Relaxed structures: amorphous Zn65In20Sn15 oxide

A learned potential made each cell by melting and quenching, and DFT then relaxed it at 0 K.

A cell of the glass, with its volume free (In8O54Sn7Zn28), relaxed in r2SCAN+rVV10:
97
Lattice="10.6138 0 0 0 10.6138 0 0 0 10.6138" pbc="T T T"
O 5.232 1.074 0.102
O 3.15 9.506 0.341
Zn 10.533 2.754 0.549
Zn 9.826 7.619 0.562
Zn 3.384 7.682 0.713
Zn 8.992 0.08 0.827
O 6.184 4.151 0.919
Zn 8.063 4.854 0.889
In 1.617 5.201 0.911
O 5.103 6.721 0.912
Sn 6.733 7.98 1.001
O 0.166 0.874 1.071
O 3.442 4.177 1.051
O 2.828 1.636 1.298
Zn 6.303 2.258 1.252
O 8.511 8.924 1.375
Sn 4.108 0.099 1.651
O 7.867 1.228 2.036
O 2.247 6.87 1.961
O 5.693 9.485 2.017
O 0.46 3.763 2.174
O 10.097 6.768 2.382
Zn 5.892 5.506 2.527
Zn 3.723 3.171 2.63
O 8.356 4.292 2.746
In 1.411 1.349 2.806
O 5.188 1.586 2.841
O 6.959 7.029 2.78
O 2.842 10.252 3.214
Zn 8.703 7.7 3.349
In 6.757 0.011 3.45
In 8.761 2.367 3.497
Sn 10.102 5.126 3.522
O 4.767 4.553 3.695
Zn 1.93 7.133 3.761
O 2.51 2.643 4.068
O 10.476 1.019 4.248
O 8.287 9.322 4.355
Zn 5.759 3.097 4.461
O 1.213 5.436 4.477
Zn 3.831 9.397 4.723
O 7.167 1.763 4.832
O 9.037 6.33 4.906
O 3.634 7.455 4.933
O 9.505 3.631 5.021
Zn 4.834 5.97 5.201
O 5.695 10.001 5.219
O 0.885 7.974 5.303
Zn 2.261 4.187 5.376
In 0.61 9.937 5.409
Zn 2.956 1.659 5.681
O 6.279 4.696 5.843
Zn 8.16 4.88 5.896
O 2.63 10.425 5.96
O 4.721 2.36 6.104
Sn 7.439 8.854 6.084
In 10.324 2.13 6.173
Zn 10.157 6.852 6.446
Zn 2.448 7.202 6.505
Sn 6.121 0.983 6.617
O 3.62 5.029 6.639
O 1.665 2.806 6.705
O 6.151 7.58 6.905
O 10.573 0.246 7.107
O 7.729 10.553 7.064
Sn 5.276 3.97 7.447
O 8.897 8.191 7.383
O 8.721 5.496 7.647
O 1.043 6.139 7.582
O 6.647 2.513 7.911
Zn 2.976 10.295 7.894
O 2.951 8.329 8.047
O 5.017 10.511 7.966
O 9.842 2.783 8.053
Zn 4.874 8.424 8.214
Zn 2.44 4.845 8.35
Zn 9.439 9.9 8.424
Zn 1.067 2.159 8.524
In 7.442 6.871 8.565
O 5.86 5.428 8.769
In 10.111 4.766 8.943
Zn 8.221 2.279 9.037
O 4.003 3.574 9
Zn 1.383 7.498 9.133
O 2.242 0.868 9.179
Zn 6.326 10.57 9.527
O 6.302 8.554 9.648
O 8.26 0.416 9.665
O 1.205 3.714 9.779
O 3.004 6.15 9.836
O 0.14 8.976 9.767
Zn 3.526 2.061 10.112
O 0.229 6.227 10.273
O 8.943 3.551 10.386
Sn 4.699 5.063 10.396
Zn 1.379 10.285 10.526
O 7.988 6.595 10.608

A cell of the glass, with its volume free (In10O56Sn6Zn29), relaxed in r2SCAN+rVV10:
101
Lattice="10.8376 0 0 0 10.8376 0 0 0 10.8376" pbc="T T T"
Zn 2.66 0.344 0.14
O 1.146 4.241 0.101
O 6.45 7.837 0.173
O 9.854 10.072 0.231
Zn 4.811 6.955 0.37
O 1.514 7.602 0.511
O 7.743 1.668 0.832
Zn 10.475 8.339 0.801
O 3.791 5.08 0.903
In 7.62 6.38 0.971
Zn 8.859 3.297 1.082
In 5.829 0.681 1.175
Zn 9.403 0.589 1.455
Zn 0.882 3.405 1.824
O 8.92 5.056 1.961
O 2.753 10.666 2.012
In 2.4 6.476 2.062
O 10.208 2.262 2.165
O 4.225 7.56 2.155
Sn 4.422 3.808 2.336
O 2.63 2.818 2.474
O 6.151 4.861 2.501
O 5.657 9.947 2.532
O 5.319 2.062 2.662
O 10.12 7.987 2.662
O 1.047 5.135 2.884
Zn 10.273 6.142 2.994
O 7.192 7.28 3.014
Sn 3.813 9.337 3.091
O 9.005 10.533 3.149
O 2.046 8.229 3.514
Zn 0.07 9.495 3.482
In 7.416 9.279 3.601
In 2.362 1.202 3.699
O 3.708 5.155 3.7
In 7.853 4.759 3.793
In 5.367 6.504 3.792
Zn 9.469 1.443 4.033
Zn 6.465 1.831 4.235
O 0.498 0.449 4.291
O 8.115 2.806 4.391
Zn 2.033 4.476 4.476
O 3.436 10.546 4.707
O 9.549 5.615 4.762
O 6.606 0.018 4.955
O 4.296 7.896 5.056
O 6.581 5.59 5.317
O 2.124 2.728 5.381
Zn 9.645 7.424 5.525
Sn 2.215 7.757 5.477
O 5.14 2.47 5.61
O 8.006 8.533 5.56
O 0.333 8.585 5.557
O 1.757 5.87 5.838
Zn 4.856 0.39 5.851
Zn 10.682 10.359 6.004
O 9.205 0.776 6.07
Zn 0.639 2.041 6.404
Zn 6.197 3.955 6.371
Zn 9.486 4.793 6.533
Zn 7.321 6.889 6.577
In 7.596 10.276 6.759
In 3.59 2.995 7.006
Zn 4.79 8.17 7.006
Zn 8.526 2.118 7.268
O 10.758 3.573 7.308
O 7.905 3.905 7.319
O 9.143 6.564 7.301
O 2.801 8.397 7.311
O 5.534 9.913 7.356
O 0.767 0.403 7.461
Zn 1.312 5.094 7.525
O 3.712 0.971 7.563
O 4.815 4.527 7.597
Zn 2.422 10.352 7.824
O 6.781 1.286 8.109
O 6.209 7.384 8.055
O 2.275 3.645 8.535
O 8.722 9.497 8.451
Zn 9.852 7.625 8.697
Sn 5.077 0.308 8.93
Zn 5.458 5.762 8.876
O 0.892 6.343 8.897
O 0.531 8.917 8.895
O 9.475 1.515 8.966
Zn 7.912 4.403 9.154
Sn 10.478 10.645 9.257
In 0.365 2.888 9.427
Sn 2.189 7.881 9.42
Zn 7.157 8.665 9.473
O 3.71 6.579 9.613
O 3.232 9.737 9.582
Zn 7.76 1.131 9.815
O 9.48 3.978 10.146
Zn 2.889 4.695 10.06
O 1.054 1.033 10.153
O 6.477 10.433 10.218
O 6.641 5.121 10.295
Zn 10.665 5.604 10.493
O 4.386 1.307 10.565
O 9.376 7.039 10.59

A cell of the glass, with its volume free (In8O55Sn7Zn29), relaxed in r2SCAN+rVV10:
99
Lattice="10.6378 0 0 0 10.6378 0 0 0 10.6378" pbc="T T T"
O 6.768 7.679 0.129
Zn 1.703 4.895 0.184
O 6.061 4.803 0.643
In 1.447 7.872 0.655
In 4.749 8.447 0.703
Zn 4.261 5.487 0.917
In 6.713 0.751 0.993
O 2.69 1.452 1.087
Zn 4.296 2.607 1.111
O 10.071 8.369 1.089
O 0.478 3.38 1.243
O 8.68 5.37 1.152
O 2.685 9.457 1.195
Zn 7.527 3.578 1.682
O 1.27 6.063 1.744
Sn 6.978 6.404 1.705
Zn 10.076 1.634 1.755
O 3.261 4.131 1.773
O 5.408 10.012 1.847
O 8.435 0.189 2.097
O 5.943 2.369 2.196
O 4.997 6.878 2.212
Zn 10.02 6.175 2.271
O 7.786 8.039 2.644
Sn 2.296 0.289 2.666
O 0.352 -0.001 2.799
O 8.82 2.706 2.918
Sn 1.522 4.095 2.879
Sn 9.48 9.244 2.858
O 7.318 5.386 3.466
O 1.704 2.252 3.63
Zn 4.773 9.503 3.608
Zn 3.69 6.749 3.707
O 2.971 8.558 3.748
Zn 8.168 1.194 3.825
O 10.464 4.824 3.846
O 10.011 7.495 3.816
Zn 5.073 1.993 3.857
O 3.778 0.567 3.975
Zn 8.764 4.073 4.262
O 2.353 5.394 4.325
Zn 7.922 7.271 4.414
O 6.066 8.692 4.729
Zn 6.059 4.956 4.833
O 8.985 10.149 4.76
O 6.629 1.265 4.997
In 0.608 6.363 5.139
O 4.872 3.42 5.187
Zn 2.217 1.891 5.41
O 4.7 6.237 5.37
Zn 2.284 8.859 5.471
Zn 7.114 10.117 5.506
O 7.589 3.875 5.815
O 1.688 0.105 5.925
Zn 10.483 10.153 6.019
Zn 3.405 4.851 6.057
O 7.47 6.803 6.176
O 0.558 8.217 6.268
Sn 5.619 7.727 6.438
Sn 6.166 2.553 6.584
O 2.412 3.247 6.724
O 10.251 5.481 6.792
O 3.751 8.736 6.799
Zn 8.319 5.219 7.038
O 4.688 1.159 7.22
O 6.68 9.391 7.263
Zn 3.151 10.591 7.289
O 2.244 6.067 7.361
O 9.86 0.027 7.874
O 7.406 1.55 7.863
In 1.038 4.269 7.963
Zn 8.437 9.375 7.976
O 5.333 3.656 8.062
In 0.13 7.178 8.111
O 5.34 6.855 8.197
Zn 3.641 2.641 8.336
In 3.346 7.5 8.528
In 5.871 0.14 8.681
O 2.33 0.82 8.849
O 8.873 7.76 8.848
O 10.112 3.125 8.868
O 7.866 5.004 8.886
Zn 7.041 6.717 9.073
Zn 0.757 10.334 9.12
Sn 8.959 1.51 9.19
O 1.393 8.49 9.224
O 2.409 3.612 9.54
O 4.444 9.373 9.465
Zn 6.487 3.758 9.589
O 0.385 5.693 9.592
O 7.739 10.398 9.87
Zn 9.398 4.666 10.071
O 5.113 1.435 10.257
Zn 3.406 0.181 10.379
Zn 1.313 2.208 10.398
O 10.442 0.868 10.485
O 7.818 2.503 10.602
O 3.33 6.892 10.567
Zn 8.522 8.688 10.62

A cell of the glass, with its volume free (In10O56Sn6Zn29), relaxed in r2SCAN+rVV10:
101
Lattice="10.7498 0 0 0 10.7498 0 0 0 10.7498" pbc="T T T"
O 0.611 0.198 0.082
O 9.236 2.841 0.15
Zn 7.351 6.567 0.136
Zn 1.987 1.623 0.367
O 0.152 8.099 0.467
Zn 9.611 0.988 0.65
O 6.602 4.788 0.742
O 9.073 5.685 0.681
Zn 1.617 9.403 0.749
O 3.367 6.287 0.808
O 4.296 3.549 1.109
O 5.873 7.517 1.113
O 0.783 5.426 1.228
Zn 8.222 3.985 1.425
O 3.275 0.927 1.644
Sn 5.118 1.668 1.58
O 3.28 8.89 1.557
Zn 7.597 9.84 1.609
In 2.453 4.302 1.705
Sn 10.13 6.903 1.916
In 5.169 5.639 1.999
O 8.617 8.275 2.015
O 5.898 10.595 2.028
O 1.316 2.656 2.258
O 8.885 0.492 2.408
Zn 2.698 7.238 2.679
Zn 4.584 9.576 2.958
O 0.863 7.615 3.148
Zn 2.169 0.976 3.222
O 6.043 2.458 3.167
O 8.734 3.402 3.188
O 3.362 5.382 3.316
Zn 7.72 1.611 3.517
O 9.199 6.297 3.72
In 10.713 3.126 3.768
O 6.213 5.639 3.876
Zn 8.236 8.066 3.908
Zn 9.754 10.5 3.944
O 4.064 7.92 3.994
O 0.507 0.968 4.213
Zn 8.045 4.855 4.333
O 3.411 10.638 4.365
O 0.926 4.864 4.542
O 6.615 8.803 4.468
Zn 5.571 3.765 4.572
O 3.785 3.217 4.974
In 0.089 6.907 5.007
O 9.784 8.885 5.051
O 8.108 0.543 5.204
Sn 5.59 7.179 5.189
Sn 2.766 4.954 5.337
Zn 3.754 1.394 5.595
In 3.035 8.921 5.576
O 10.064 2.982 5.801
O 7.164 3.685 5.812
Zn 6.379 10.266 5.876
O 1.941 7.107 6.043
Zn 0.514 1.436 6.098
O 4.447 5.716 6.128
Zn 8.431 2.105 6.35
O 4.938 8.668 6.549
O 9.694 6.086 6.555
O 6.953 6.731 6.608
O 2.239 1.609 6.805
O 5.163 0.852 6.86
Zn 0.002 4.442 6.937
In 9.292 9.743 6.877
O 1.936 4.366 7.149
Zn 7.905 5.115 7.152
Zn 5.914 2.674 7.431
O 2.371 9.573 7.401
O 10.313 0.655 7.573
O 7.385 9.768 7.603
Zn 4.963 5.34 7.963
Zn 1.661 7.653 8.001
O 7.57 1.786 8.083
In 6.367 8.03 8.168
Zn 4.008 10.47 8.163
Sn 2.533 2.829 8.345
O 10.506 8.747 8.335
Zn 9.712 6.735 8.403
O 4.377 3.486 8.49
O 9.487 4.334 8.471
O 6.693 4.386 8.565
In 1.067 10.533 8.737
O 0.732 6.142 9.035
O 5.018 6.806 9.193
In 6.849 0.27 9.332
O 2.813 0.978 9.294
Zn 8.167 3.151 9.283
O 8.129 7.462 9.342
O 5.255 9.571 9.48
O 2.497 8.419 9.776
O 1.6 3.298 10.08
Zn 9.438 8.793 10.129
Zn 5.52 3.746 10.184
In 10.584 4.485 10.268
O 8.388 10.359 10.547
O 6.089 1.832 10.572
Zn 1.631 6.766 10.614
Sn 4.311 8.042 10.67

A cell of the glass, with its volume free (In8O54Sn7Zn28), relaxed in r2SCAN+rVV10:
97
Lattice="10.6522 0 0 0 10.6522 0 0 0 10.6522" pbc="T T T"
O 7.266 10.578 0.097
O 6.476 6.784 0.39
Sn 0.167 7.459 0.477
O 4.434 9.414 0.604
O 10.093 5.65 0.69
O 9.248 8.593 0.653
O 4.858 1.438 0.803
O 10.63 2.729 1.34
O 2.207 0.123 1.432
Zn 4.524 3.264 1.536
O 2.854 4.298 1.611
Sn 5.968 10.603 1.627
O 7.864 4.147 1.672
Zn 2.822 6.201 1.675
O 1.648 7.848 1.654
Zn 6.184 7.202 2.208
Zn 0.843 1.25 2.259
Sn 9.852 4.327 2.254
Sn 3.019 9.214 2.41
Zn 8.896 8.963 2.514
O 4.094 7.425 2.586
O 6.907 8.983 2.702
O 9.996 10.631 2.742
O 0.853 5.361 3.111
O 6.79 0.909 3.231
O 5.201 3.563 3.247
O 4.576 10.276 3.205
Zn 8.67 1.269 3.378
In 7.158 4.297 3.681
O 8.946 5.586 3.712
O 1.672 2.092 3.792
O 9.212 3.056 3.788
In 2.382 4.02 3.813
O 6.462 6.339 3.908
O 9.76 8.037 4.038
O 1.953 9.457 4.116
Zn 4.614 6.633 4.373
Zn 5.304 2.102 4.458
Sn 6.056 9.749 4.563
In 10.594 9.881 4.667
Sn 10.571 6.107 4.812
Zn 7.978 7.237 4.844
O 3.479 5.312 5.037
O 9.12 0.754 5.298
Zn 2.226 1.361 5.432
O 4.756 8.36 5.384
Zn 10.184 2.715 5.524
O 6.709 3.466 5.59
O 0.811 4.409 5.638
O 7.475 8.915 5.677
O 5.828 0.659 5.767
O 3.861 2.518 5.79
O 1.153 7.177 5.972
In 2.675 8.73 5.952
Zn 7.586 1.835 6.16
Zn 4.664 4.221 6.394
O 9.122 6.415 6.354
Zn 2.416 5.845 6.677
O 2.772 10.623 6.673
O 0.834 1.806 6.778
O 0.017 9.529 6.767
Zn 8.702 10.017 6.805
Zn 4.344 1.042 7.02
O 5.876 5.622 7.028
O 9.066 3.258 7.091
In 7.764 4.84 7.136
Zn 5.247 7.398 7.158
Zn 1.409 3.485 7.416
O 3.3 7.467 7.497
Zn 10.092 7.777 7.497
O 7.721 0.763 7.786
O 3.127 4.409 7.769
Zn 0.997 0.207 7.951
O 8.611 8.935 8.627
Zn 8.886 2.124 8.672
O 5.84 8.221 8.802
In 6.538 10.129 8.812
O 4.818 0.741 8.868
O 8.272 5.752 9.063
Zn 2.348 7.917 9.089
O 0.847 4.094 9.214
O 0.432 7.198 9.159
O 7.356 3.111 9.317
Zn 10.086 5.262 9.335
O 2.077 9.821 9.332
O 10.248 0.95 9.415
Zn 7.675 7.549 9.587
Zn 5.719 2.271 9.736
O 2.55 2.186 9.912
In 2.988 4.386 9.87
Zn 9.199 10.192 10.148
Zn 0.634 2.404 10.24
O 3.156 6.537 10.316
Zn 4.784 7.591 10.344
Sn 3.296 0.398 10.367
O 5.027 4.028 10.41
In 7.031 4.764 10.552

A cell of the glass, with its volume free (In8O54Sn7Zn28), relaxed in r2SCAN+rVV10:
97
Lattice="10.8016 0 0 0 10.8016 0 0 0 10.8016" pbc="T T T"
Zn 5.845 3.462 0.121
In 10.078 1.08 0.167
O 1.496 0.967 0.252
O 8.034 1.514 0.353
Zn 9.525 4.709 0.422
O 2.268 4.926 0.448
Zn 2.298 9.923 0.37
Zn 7.485 9.739 0.541
Zn 4.229 6.087 0.602
Zn 1.543 3.027 0.689
O 9.591 9.944 0.723
O 10.398 3.039 0.993
Zn 4.967 0.24 1.242
O 5.473 4.88 1.267
Sn 1.319 6.708 1.275
O 5.378 2.12 1.498
O 8.529 5.677 1.802
O 3.211 7.175 1.764
O 3.33 10.305 1.966
Zn 7.192 1.624 2.164
O 6.755 10.479 2.162
O 2.546 2.928 2.388
Zn 4.373 3.518 2.445
O 0.364 8.023 2.573
Zn 10.086 9.694 2.6
Zn 2.165 0.965 2.715
Zn 9.91 2.411 2.735
O 0.448 5.465 2.672
Zn 7.074 4.865 2.765
Zn 3.835 8.612 2.872
O 0.077 0.626 2.971
Sn 9.617 6.648 3.293
O 8.714 8.477 3.344
O 8.07 2.882 3.351
Zn 1.468 4.097 3.537
O 5.535 4.225 3.845
O 5.401 8.597 4.13
In 7.129 9.688 4.058
O 0.05 2.983 4.344
O 8.304 5.582 4.435
Zn 1.096 8.411 4.448
O 2.896 8.092 4.472
O 2.546 1.148 4.636
O 6.334 0.868 4.845
Zn 6.303 2.816 5.006
In 0.379 0.968 5.184
In 9.046 3.695 5.214
O 2.41 4.653 5.196
Zn 4.341 4.852 5.234
O 10.663 6.99 5.19
Zn 4.387 0.813 5.278
O 0.193 9.768 5.444
Sn 4.338 8.315 5.809
Zn 2.546 2.786 5.862
O 4.511 2.794 6.017
Zn 7.26 5.992 6.025
O 7.956 9.578 5.959
Zn 1.067 5.723 6.1
O 5.307 6.363 6.073
O 9.266 1.805 6.368
O 7.26 3.982 6.393
In 9.644 8.523 6.448
Zn 7.679 0.625 6.469
O 4.122 10.17 6.534
O 10.382 4.407 6.726
O 1.226 1.902 6.969
O 3.077 7.345 7.085
O 8.482 6.901 7.318
O 6.513 0.493 7.949
Zn 4.801 2.822 7.928
Sn 10.353 2.766 7.941
O 5.441 8.358 7.967
O 3.722 4.536 8.077
O 0.99 6.11 8.126
Sn 4.65 6.389 8.085
Zn 9.827 5.761 8.162
O 10.642 8.658 8.301
Zn 7.37 4.252 8.36
Sn 4.801 10.329 8.487
Zn 7.193 7.668 8.631
In 1.839 8.109 8.614
O 3.867 1.366 8.711
In 1.851 1.036 8.886
O 10.414 1.025 8.928
O 6.361 5.844 8.889
O 9.185 4.103 9.137
O 6.239 2.953 9.217
O 2.844 9.859 9.167
O 1.207 3.228 9.289
Sn 2.159 4.967 9.254
Zn 6.981 1.145 9.652
O 3.419 6.677 9.677
O 7.931 8.313 10.193
In 9.97 8.29 10.268
O 5.669 10.397 10.354
O 10.599 6.267 10.706
O 1.3 8.341 10.749
